Relaxed structures from a DFT study of an O vacancy near the interface of amorphous HfO2 on amorphous InGaZn4O7

They can include metastable forms and reference structures, such as a clean host or a free molecule. Learned potentials proposed many of the starting structures, and made any amorphous part.

A reaction's end (Ga11HHf40In11O156Zn44, charge +1), relaxed in r2SCAN:
263
Lattice="11 0 0 0 11 0 0 0 26.5684" pbc="T T T"
O 4.379 8.601 0.161
O 10.961 7.072 0.518
O 2.949 6.462 0.667
In 1.477 2.454 0.887
O 6.777 8.95 0.911
O 9.735 9.446 0.904
Zn 7.311 7.079 1.062
Zn 0.175 10.741 1.077
O 6.165 5.524 1.323
Zn 5.898 1.76 1.416
Zn 2.838 8.341 1.448
O 1.291 4.434 1.471
O 1.832 9.915 1.641
In 8.006 10.491 1.561
O 5.143 10.951 1.562
Zn 4.425 6.024 1.971
O 10.871 1.521 2.087
Zn 10.185 7.85 2.135
Zn 3.313 0.018 2.236
O 7.795 1.4 2.333
O 2.614 1.821 2.541
Zn 5.526 9.123 2.473
O 5.413 3.198 2.595
O 8.903 4.083 2.677
Zn 6.925 4.339 2.687
O 8.432 7.191 2.739
Ga 9.3 2.318 2.78
O 4.226 7.806 2.897
Zn 1.489 5.183 3.19
O 3.466 5.419 3.609
O 0.121 6.544 3.593
O 7.059 9.931 3.576
In 3.74 3.211 3.738
Zn 0.993 1.844 3.811
O 10.165 9.171 4.03
In 9.064 5.664 4.1
O 3.978 10.614 4.108
Zn 5.808 0.245 4.338
Zn 8.123 8.514 4.266
O 1.717 3.559 4.417
O 9.921 1.841 4.542
O 7.101 4.888 4.613
Ga 3.623 7.047 4.617
O 2.183 8.378 4.639
Zn 10.21 10.933 4.686
Ga 0.397 7.953 4.756
O 5.06 2.058 5.037
O 1.223 0.293 5.275
Ga 2.724 10.054 5.251
Zn 6.363 3.386 5.47
O 8.277 7.199 5.652
O 5.071 7.401 5.705
O 10.075 4.973 5.832
Zn 1.095 4.697 5.911
Zn 9.597 3.095 6.09
Zn 6.527 6.147 6.087
O 2.441 6.097 6.231
O 6.121 10.835 6.344
O 0.13 7.811 6.567
O 9.35 10.817 6.606
Zn 4.69 1.299 6.75
O 7.79 2.49 6.76
Zn 5.407 8.982 6.752
Ga 1.09 1.289 6.92
O 0.485 3.034 6.897
O 5.349 4.516 6.87
O 3.331 9.47 6.952
H 9.923 0.468 7.084
Ga 7.605 0.643 7.069
In 9.446 6.531 7.316
O 2.891 1.126 7.423
Zn 3.711 5.292 7.485
Zn 2.065 7.689 7.498
Zn 10.474 9.347 7.571
O 7.614 5.55 7.966
In 6.562 3.697 8.436
O 6.364 8.377 8.367
O 5.275 2.005 8.478
Ga 2.713 10.499 8.501
O 1.226 9.305 8.634
Zn 0.649 3.895 8.712
O 10.679 5.558 8.715
O 7.67 0.324 8.831
O 9.38 8.325 8.806
O 2.626 4.163 8.876
O 3.435 6.974 8.855
Zn 3.339 2.373 9.208
Ga 0.257 0.955 9.267
Zn 4.669 8.363 9.481
In 6.788 6.497 9.63
O 4.186 10.243 9.647
Zn 5.69 0.646 9.796
O 10.679 2.605 9.796
In 7.714 9.387 9.829
O 2.049 0.796 9.866
O 5.351 4.946 10.003
O 10.12 10.928 10.276
Zn 8.292 1.413 10.447
O 7.381 3.174 10.412
In 3.283 5.541 10.442
Ga 10.319 5.949 10.448
In 10.965 9.003 10.43
O 8.474 6.158 10.894
O 6.091 8.03 10.881
O 4.162 2.087 11.004
O 0.626 7.128 10.985
O 6.931 0.017 11.157
Zn 5.6 3.42 11.373
O 8.98 8.92 11.518
Zn 8.467 4.298 11.645
In 3.296 10.986 11.563
Zn 10.833 2.631 11.733
O 10.464 4.573 11.701
O 1.562 9.761 11.888
O 2.324 4.583 12.062
O 3.746 6.903 12.079
Zn 2.099 7.938 12.182
Zn 9.411 10.696 12.236
O 9.117 1.642 12.291
Zn 2.796 2.666 12.394
Zn 8.326 7.422 12.563
Ga 5.183 7.968 12.609
O 4.706 9.756 12.595
O 1.05 1.822 12.958
Zn 6.369 10.805 12.991
Zn 0.563 5.444 13.087
O 5.155 4.035 13.166
O 3.727 0.969 13.439
O 6.577 7.037 13.419
O 8.199 4.125 13.557
Zn 3.491 5.128 13.615
Zn 1.023 10.891 13.72
O 6.561 1.644 13.802
O 1.396 7.111 13.764
Ga 8.295 2.297 13.877
O 9.576 6.671 13.874
O 10.21 9.988 13.858
Zn 6.5 5.101 13.977
Zn 10.759 8.139 14.339
O 7.173 9.591 14.288
O 2.965 3.22 14.393
O 10.935 4.268 14.632
Zn 4.08 10.274 14.612
Hf 4.82 2.255 14.69
O 4.533 8.205 14.702
O 2.186 9.722 14.848
Hf 1.151 2.703 14.985
O 9.335 1.527 15.182
Hf 9.287 5.268 15.346
O 3.113 5.762 15.432
Hf 2.587 7.717 15.415
Hf 8.754 10.329 15.377
Hf 6.522 7.848 15.539
O 1.004 0.863 15.597
O 7.273 5.898 15.615
O 4.764 0.686 16.005
O 5.109 3.775 16.037
O 8.483 8.346 16.113
O 8.204 3.757 16.218
O 0.659 7.925 16.15
O 7.542 0.464 16.542
O 10.275 9.991 16.606
O 1.836 3.321 16.808
Hf 1.329 10.281 16.872
O 5.379 6.572 17.012
O 5.881 9.106 17.011
Hf 3.387 4.646 17.126
O 9.82 6.022 17.127
Hf 8.736 2.071 17.224
O 2.918 8.788 17.167
Hf 6.604 4.713 17.376
Hf 10.117 8.027 17.472
Hf 5.846 0.072 17.667
O 1.95 0.705 18.085
O 10.245 3.51 18.067
Hf 4.472 7.924 18.191
O 10.154 1.022 18.292
O 7.243 2.86 18.327
O 2.971 6.24 18.315
Hf 0.905 2.308 18.518
O 4.885 4.269 18.498
O 0.354 9.383 18.636
O 7.68 5.809 18.737
O 8.759 8.66 18.919
O 7.484 0.281 19.009
O 4.726 9.88 18.966
O 5.085 1.49 19.207
O 2.308 3.804 19.219
Hf 9.558 5.106 19.188
O 0.27 6.832 19.309
Hf 9.35 10.604 19.567
O 5.628 7.414 19.833
Hf 4.18 3.227 20.086
Hf 1.829 5.67 20.089
Hf 7.195 1.98 20.317
Hf 7.654 7.687 20.297
O 8.636 3.628 20.386
Hf 1.062 8.771 20.378
O 0.62 1.994 20.519
O 2.738 7.566 20.626
O 2.382 10.312 20.562
Hf 4.342 10.967 20.557
O 10.936 4.665 20.74
O 8.969 1.111 20.852
O 8.966 6.395 20.939
O 10.863 10.338 21.05
O 5.886 3.406 21.113
O 3.321 1.668 21.186
O 3.571 5.001 21.187
O 8.333 9.508 21.287
O 6.148 0.51 21.436
Hf 10 2.73 21.572
Hf 4.676 7.361 21.669
Hf 1.57 0.714 21.84
O 4.689 9.431 21.889
O 10.944 7.975 22.056
O 6.691 7.973 22.165
O 1.398 5.927 22.31
Hf 10.208 5.881 22.468
O 7.84 2.513 22.682
O 5.726 5.868 22.658
Hf 6.563 10.028 22.722
Hf 9.862 9.855 22.839
O 10.828 1.14 22.953
O 1.727 3.249 22.981
Hf 6.53 4.05 22.977
O 1.626 9.713 22.996
Hf 2.955 4.672 23.137
O 10.287 3.925 23.206
O 8.257 5.464 23.439
O 3.558 7.27 23.366
Hf 1.532 7.701 23.449
O 4.611 3.464 23.643
O 8.259 10.861 23.573
O 2.35 0.987 23.789
O 8.826 8.239 23.772
Hf 7.091 7.057 24.087
O 5.699 0.573 24.245
Hf 0.521 2.458 24.501
O 10.957 6.699 24.456
O 6.025 8.87 24.519
Hf 7.744 1.494 24.654
O 10.762 9.658 24.733
Hf 4.038 1.872 24.863
Zn 9.115 4.13 24.897
O 2.469 5.652 24.867
O 7.163 3.559 24.982
Hf 1.819 10.418 24.985
O 9.529 2.069 25.119
O 5.589 6.106 25.273
O 2.137 8.406 25.281
Hf 3.901 7.154 25.476
O 2.367 2.887 25.619
Hf 9.854 8.061 25.616
O 10.952 4.093 25.735
O 3.635 0.006 25.783
O 8.188 6.975 25.899
O 0.805 0.841 26.083
Hf 5.533 10.17 26.064
O 7.248 0.389 26.337
Zn 5.882 4.38 26.266
O 5.081 2.587 26.394
Hf 1.098 5.59 26.397

A reaction's end (Ga11HHf40In11O156Zn44, charge +1), relaxed in r2SCAN:
263
Lattice="11 0 0 0 11 0 0 0 26.5684" pbc="T T T"
O 4.382 8.596 0.164
O 10.96 7.082 0.535
O 2.948 6.458 0.672
In 1.48 2.464 0.862
O 6.777 8.944 0.916
O 9.73 9.457 0.882
Zn 7.32 7.074 1.075
Zn 0.177 10.742 1.06
O 6.166 5.521 1.325
Zn 5.901 1.759 1.418
O 1.293 4.433 1.483
Zn 2.843 8.338 1.456
O 1.839 9.918 1.623
In 8.003 10.487 1.566
O 5.154 10.947 1.55
O 10.86 1.534 2.035
Zn 4.422 6.008 1.975
Zn 3.324 0.021 2.211
Zn 10.191 7.884 2.151
O 7.793 1.398 2.337
O 2.613 1.821 2.519
Zn 5.528 9.118 2.485
O 5.41 3.193 2.598
O 8.899 4.087 2.66
Zn 6.922 4.334 2.69
O 8.443 7.195 2.746
Ga 9.298 2.323 2.764
O 4.231 7.787 2.902
Zn 1.497 5.154 3.21
O 3.463 5.393 3.617
O 0.133 6.504 3.625
O 7.068 9.92 3.578
Zn 0.968 1.826 3.736
In 3.747 3.183 3.75
O 10.21 9.16 3.965
In 9.07 5.658 4.096
O 4.007 10.592 4.078
Zn 8.162 8.534 4.289
Zn 5.833 0.229 4.37
O 9.96 1.86 4.514
O 1.732 3.496 4.472
O 7.111 4.864 4.619
Ga 3.624 7.026 4.621
O 2.19 8.358 4.631
Ga 0.4 7.945 4.754
Zn 10.142 10.918 4.754
O 5.062 2.039 5.049
O 1.256 0.281 5.22
Ga 2.754 10.028 5.219
Zn 6.38 3.356 5.474
O 8.283 7.186 5.649
O 5.068 7.383 5.717
O 10.066 4.95 5.841
Zn 1.065 4.718 5.9
Zn 9.567 3.066 6.083
Zn 6.534 6.131 6.079
O 2.429 6.091 6.231
O 6.15 10.834 6.371
O 9.296 10.683 6.472
O 0.12 7.826 6.568
Ga 1.252 1.441 6.674
Zn 5.442 8.983 6.728
Zn 4.765 1.271 6.781
O 7.791 2.452 6.769
O 0.465 3.036 6.936
O 5.357 4.507 6.874
O 3.343 9.477 6.931
Ga 7.773 0.546 7.027
In 9.452 6.536 7.314
O 2.905 1.138 7.393
Zn 3.725 5.316 7.477
Zn 2.017 7.708 7.488
Zn 10.335 9.421 7.468
H 0.244 0.665 7.831
O 7.627 5.538 7.969
In 6.593 3.674 8.417
O 6.362 8.357 8.359
O 5.254 2.019 8.51
Ga 2.711 10.499 8.461
O 1.174 9.39 8.57
Zn 0.678 3.934 8.728
O 10.679 5.571 8.722
O 7.662 0.305 8.825
O 3.4 6.997 8.843
O 9.391 8.331 8.805
O 2.637 4.183 8.871
Zn 3.376 2.415 9.223
Ga 0.308 1.001 9.485
Zn 4.662 8.362 9.459
In 6.771 6.486 9.617
O 4.181 10.247 9.62
Zn 5.729 0.58 9.705
O 2.096 0.824 9.828
O 10.725 2.658 9.835
In 7.711 9.367 9.829
O 5.332 4.95 10
O 10.116 10.934 10.312
O 7.374 3.181 10.414
In 3.271 5.569 10.443
In 10.953 8.993 10.355
Zn 8.237 1.4 10.47
Ga 10.306 5.97 10.452
O 8.459 6.174 10.887
O 6.079 8.029 10.868
O 4.122 2.117 11.041
O 0.631 7.144 10.965
O 6.907 0.006 11.152
Zn 5.583 3.427 11.366
O 8.983 8.921 11.513
In 3.336 0.007 11.557
Zn 8.435 4.325 11.648
O 10.437 4.613 11.721
Zn 10.781 2.693 11.801
O 1.576 9.803 11.848
O 2.302 4.614 12.065
O 3.731 6.928 12.072
Zn 2.086 7.979 12.173
Zn 9.422 10.689 12.246
O 9.098 1.643 12.293
Zn 2.766 2.69 12.396
Zn 8.322 7.434 12.566
Ga 5.181 7.973 12.598
O 4.713 9.761 12.595
O 1.033 1.836 12.955
Zn 6.373 10.807 12.994
Zn 0.569 5.467 13.094
O 5.147 4.047 13.165
O 6.572 7.044 13.415
O 3.711 0.962 13.458
O 8.188 4.13 13.558
Zn 3.486 5.136 13.615
Zn 1.039 10.901 13.709
O 6.549 1.648 13.801
O 1.395 7.138 13.754
Ga 8.28 2.303 13.885
O 9.571 6.683 13.878
O 10.22 9.998 13.864
Zn 6.488 5.108 13.983
Zn 10.757 8.148 14.345
O 7.183 9.595 14.286
O 2.954 3.227 14.386
O 10.931 4.277 14.626
Zn 4.079 10.278 14.617
Hf 4.809 2.258 14.689
O 4.535 8.215 14.704
O 2.182 9.727 14.846
Hf 1.145 2.711 14.993
O 9.334 1.536 15.18
Hf 9.283 5.276 15.346
O 3.104 5.768 15.43
Hf 2.588 7.725 15.412
Hf 8.76 10.334 15.381
Hf 6.522 7.856 15.538
O 1.005 0.869 15.596
O 7.27 5.905 15.615
O 4.765 0.695 16.011
O 5.101 3.782 16.035
O 8.485 8.351 16.116
O 8.201 3.762 16.216
O 0.66 7.924 16.152
O 7.544 0.468 16.542
O 10.278 9.994 16.611
O 1.835 3.33 16.808
Hf 1.33 10.287 16.873
O 5.375 6.574 17.011
O 5.883 9.11 17.012
Hf 3.386 4.657 17.129
O 9.818 6.025 17.127
Hf 8.736 2.077 17.225
O 2.921 8.796 17.164
Hf 6.602 4.717 17.377
Hf 10.121 8.028 17.476
Hf 5.848 0.077 17.668
O 1.95 0.712 18.084
O 10.245 3.515 18.065
Hf 4.472 7.927 18.192
O 10.154 1.026 18.293
O 7.242 2.862 18.325
O 2.971 6.248 18.32
Hf 0.904 2.313 18.521
O 4.884 4.272 18.498
O 0.361 9.383 18.637
O 7.679 5.81 18.736
O 8.763 8.661 18.921
O 7.486 0.282 19.009
O 4.727 9.884 18.966
O 5.089 1.492 19.209
O 2.309 3.809 19.22
Hf 9.558 5.11 19.19
O 0.268 6.83 19.31
Hf 9.352 10.605 19.568
O 5.627 7.418 19.834
Hf 4.181 3.231 20.088
Hf 1.827 5.671 20.096
Hf 7.195 1.981 20.317
Hf 7.654 7.691 20.299
O 8.638 3.628 20.383
Hf 1.065 8.773 20.384
O 0.618 1.996 20.519
O 2.736 7.565 20.635
O 2.384 10.315 20.559
Hf 4.345 10.968 20.558
O 10.934 4.666 20.743
O 8.97 1.112 20.852
O 8.963 6.395 20.941
O 5.889 3.408 21.113
O 10.864 10.337 21.051
O 3.322 1.67 21.179
O 3.571 5 21.193
O 8.334 9.508 21.288
O 6.15 0.511 21.437
Hf 9.997 2.732 21.575
Hf 4.678 7.361 21.672
Hf 1.573 0.716 21.837
O 4.691 9.432 21.891
O 10.942 7.971 22.06
O 6.693 7.975 22.167
O 1.396 5.923 22.316
Hf 10.205 5.883 22.473
O 7.847 2.516 22.68
O 5.734 5.868 22.656
Hf 6.565 10.029 22.725
Hf 9.865 9.852 22.841
O 10.832 1.138 22.953
O 1.728 3.244 22.97
Hf 6.534 4.05 22.979
O 1.631 9.706 22.989
Hf 2.953 4.669 23.144
O 10.291 3.925 23.212
O 8.262 5.464 23.443
O 3.559 7.26 23.368
Hf 1.531 7.697 23.454
O 4.615 3.464 23.641
O 8.264 10.862 23.572
O 2.366 0.98 23.778
O 8.826 8.24 23.777
Hf 7.093 7.056 24.091
O 5.707 0.57 24.242
Hf 0.526 2.458 24.494
O 10.957 6.698 24.468
O 6.026 8.867 24.519
Hf 7.749 1.492 24.657
O 10.772 9.651 24.729
Hf 4.05 1.866 24.857
Zn 9.122 4.128 24.904
O 2.463 5.652 24.874
O 7.168 3.557 24.982
Hf 1.829 10.415 24.977
O 9.534 2.071 25.119
O 5.59 6.1 25.271
O 2.144 8.404 25.281
Hf 3.902 7.149 25.48
O 2.378 2.888 25.6
Hf 9.851 8.065 25.625
O 10.965 4.087 25.745
O 3.643 0.004 25.779
O 8.188 6.972 25.903
O 0.815 0.842 26.064
Hf 5.538 10.164 26.069
O 7.257 0.383 26.334
Zn 5.887 4.378 26.267
O 5.088 2.583 26.392
Hf 1.095 5.599 26.409

A reaction's end (Ga11HHf40In11O156Zn44, charge +1), relaxed in r2SCAN:
263
Lattice="11 0 0 0 11 0 0 0 26.5684" pbc="T T T"
O 4.385 8.601 0.154
O 10.956 7.093 0.554
O 2.947 6.466 0.66
In 1.472 2.478 0.879
O 6.785 8.949 0.905
O 9.724 9.469 0.896
Zn 7.331 7.089 1.075
Zn 0.167 10.763 1.061
O 6.175 5.547 1.326
Zn 5.895 1.772 1.424
Zn 2.824 8.349 1.414
O 1.283 4.456 1.475
O 1.823 9.921 1.619
In 7.993 10.501 1.56
O 5.139 10.958 1.551
O 10.869 1.535 2.048
Zn 4.422 6.029 1.951
Zn 3.306 0.021 2.223
Zn 10.229 7.934 2.178
O 7.783 1.406 2.329
O 2.609 1.823 2.524
Zn 5.521 9.134 2.454
O 5.414 3.237 2.578
O 8.879 4.073 2.632
Zn 6.913 4.378 2.712
Ga 9.3 2.31 2.754
O 8.463 7.197 2.775
O 4.218 7.822 2.873
Zn 1.52 5.186 3.198
O 3.487 5.426 3.609
O 0.149 6.525 3.648
O 7.028 9.922 3.567
In 3.745 3.199 3.728
Zn 0.983 1.819 3.807
In 9.148 5.623 4.021
O 10.218 9.144 3.981
O 3.947 10.641 4.113
Zn 8.151 8.543 4.249
Zn 5.794 0.231 4.372
O 1.73 3.54 4.398
O 9.948 1.872 4.498
O 7.17 5 4.643
Ga 3.659 7.068 4.574
O 2.191 8.35 4.678
Zn 10.15 10.925 4.749
Ga 0.398 7.945 4.825
O 5.097 2.111 5.02
Ga 2.693 10.061 5.246
O 1.185 0.271 5.263
Zn 6.392 3.458 5.456
O 5.073 7.423 5.702
O 10.065 4.931 5.799
Zn 1.111 4.607 5.914
O 8.315 7.46 5.878
Zn 9.582 3.02 6.09
Zn 6.56 6.218 6.146
O 2.414 6.027 6.242
O 8.998 10.671 6.271
O 6.014 10.874 6.377
O 0.072 7.893 6.642
Zn 4.67 1.363 6.728
Zn 5.384 9.019 6.743
O 7.761 2.511 6.756
Ga 1.004 1.197 6.937
O 0.453 2.979 6.894
O 5.383 4.554 6.866
Ga 7.622 0.629 7.005
Zn 9.216 8.979 7.02
O 3.265 9.443 6.958
In 9.541 6.338 7.334
O 2.87 1.128 7.375
Zn 2.143 7.609 7.428
Zn 3.716 5.242 7.483
H 0.707 9.258 7.934
O 7.655 5.522 7.956
O 6.337 8.354 8.342
In 6.578 3.679 8.427
O 5.233 2.043 8.477
Ga 2.78 10.548 8.478
Zn 0.682 3.803 8.722
O 1.298 9.225 8.711
O 7.628 0.315 8.796
O 10.739 5.481 8.767
O 3.443 6.936 8.839
O 9.251 8.281 8.816
O 2.637 4.144 8.882
Ga 0.244 0.897 9.232
Zn 3.327 2.357 9.219
Zn 4.653 8.327 9.471
In 6.832 6.496 9.613
O 4.215 10.226 9.633
Zn 5.695 0.672 9.758
O 10.679 2.549 9.802
O 2.065 0.762 9.85
In 7.608 9.405 9.869
O 5.386 4.946 10.001
In 10.791 8.945 10.335
O 10.1 10.914 10.28
Zn 8.318 1.383 10.412
O 7.391 3.145 10.402
In 3.317 5.521 10.445
Ga 10.331 5.885 10.49
O 8.485 6.114 10.904
O 6.086 8.013 10.867
O 4.156 2.081 11.013
O 0.56 7.153 10.975
O 6.903 0.045 11.152
Zn 5.609 3.4 11.365
O 8.913 8.919 11.527
In 3.293 10.964 11.559
Zn 10.834 2.578 11.731
Zn 8.465 4.252 11.653
O 10.475 4.524 11.734
O 1.535 9.776 11.872
O 3.714 6.942 12.023
O 2.336 4.576 12.066
Zn 2.043 7.95 12.143
Zn 9.428 10.681 12.244
O 9.109 1.621 12.292
Zn 2.797 2.647 12.397
Zn 8.312 7.396 12.566
Ga 5.163 7.954 12.604
O 4.713 9.746 12.588
O 1.056 1.802 12.964
Zn 6.368 10.798 12.992
Zn 0.581 5.409 13.111
O 5.153 4.019 13.16
O 3.735 0.95 13.442
O 6.559 7.018 13.409
O 8.195 4.105 13.564
Zn 3.486 5.086 13.635
O 1.394 7.095 13.746
Zn 1.031 10.854 13.692
O 6.563 1.629 13.816
Ga 8.297 2.277 13.883
O 9.566 6.652 13.873
O 10.205 9.965 13.864
Zn 6.495 5.084 13.977
Zn 10.754 8.115 14.332
O 7.167 9.578 14.292
O 2.959 3.196 14.397
O 10.935 4.25 14.646
Zn 4.078 10.258 14.606
Hf 4.819 2.234 14.695
O 4.529 8.185 14.691
O 2.187 9.703 14.843
Hf 1.144 2.673 14.988
O 9.341 1.514 15.19
Hf 9.282 5.251 15.347
O 3.104 5.744 15.433
Hf 2.582 7.701 15.401
Hf 8.753 10.31 15.382
Hf 6.518 7.836 15.535
O 1.002 0.834 15.592
O 7.268 5.885 15.612
O 4.76 0.67 16.011
O 5.103 3.763 16.038
O 0.653 7.906 16.142
O 8.479 8.33 16.116
O 8.198 3.744 16.223
O 7.54 0.45 16.544
O 10.273 9.974 16.615
O 1.834 3.296 16.809
Hf 1.328 10.262 16.868
O 5.375 6.558 17.011
O 5.874 9.091 17.009
Hf 3.38 4.628 17.13
O 9.815 6.007 17.126
Hf 8.733 2.058 17.229
O 2.916 8.767 17.157
Hf 6.6 4.703 17.377
Hf 10.118 8.009 17.476
Hf 5.844 0.058 17.668
O 1.944 0.685 18.085
O 10.243 3.497 18.072
Hf 4.466 7.909 18.189
O 10.152 1.008 18.296
O 7.24 2.85 18.331
O 2.966 6.224 18.317
Hf 0.903 2.291 18.519
O 4.882 4.257 18.5
O 0.364 9.359 18.637
O 7.679 5.8 18.739
O 8.761 8.648 18.922
O 7.482 0.271 19.011
O 4.719 9.868 18.965
O 5.083 1.479 19.208
O 2.306 3.792 19.217
Hf 9.559 5.096 19.188
O 0.259 6.809 19.305
Hf 9.345 10.593 19.571
O 5.625 7.404 19.833
Hf 4.177 3.217 20.089
Hf 1.826 5.659 20.087
Hf 7.194 1.973 20.319
Hf 7.652 7.674 20.295
O 8.635 3.62 20.389
Hf 1.063 8.765 20.386
O 0.617 1.984 20.522
O 2.736 7.554 20.622
O 2.381 10.303 20.567
Hf 4.342 10.958 20.556
O 10.933 4.654 20.747
O 8.967 1.104 20.855
O 8.964 6.384 20.94
O 5.885 3.4 21.114
O 10.86 10.328 21.052
O 3.319 1.659 21.183
O 3.563 4.988 21.192
O 8.331 9.499 21.29
O 6.147 0.502 21.437
Hf 9.998 2.723 21.575
Hf 4.675 7.355 21.669
Hf 1.57 0.708 21.843
O 4.693 9.422 21.887
O 10.937 7.965 22.067
O 6.694 7.962 22.165
O 1.393 5.923 22.317
Hf 10.205 5.873 22.468
O 7.837 2.51 22.683
O 5.721 5.863 22.661
Hf 6.57 10.018 22.717
Hf 9.864 9.85 22.846
O 10.828 1.131 22.958
O 1.72 3.24 22.974
Hf 6.526 4.046 22.978
O 1.619 9.705 22.998
Hf 2.945 4.663 23.141
O 10.283 3.919 23.212
O 8.257 5.464 23.44
O 3.554 7.275 23.365
Hf 1.524 7.693 23.462
O 4.608 3.46 23.641
O 8.26 10.859 23.571
O 2.36 0.98 23.784
O 8.821 8.243 23.787
Hf 7.094 7.053 24.093
O 5.699 0.572 24.246
Hf 0.519 2.456 24.502
O 10.954 6.697 24.483
O 6.022 8.866 24.514
Hf 7.743 1.493 24.651
O 10.764 9.654 24.739
Hf 4.04 1.87 24.864
Zn 9.116 4.129 24.905
O 2.461 5.659 24.865
O 7.162 3.559 24.982
Hf 1.821 10.418 24.984
O 9.527 2.071 25.123
O 5.59 6.1 25.274
O 2.136 8.405 25.289
Hf 3.905 7.154 25.467
O 2.37 2.891 25.61
Hf 9.848 8.069 25.636
O 10.957 4.094 25.744
O 3.636 0.005 25.782
O 8.191 6.965 25.907
O 0.809 0.85 26.066
Hf 5.534 10.173 26.055
O 7.248 0.388 26.331
Zn 5.889 4.382 26.274
O 5.082 2.591 26.397
Hf 1.085 5.612 26.398
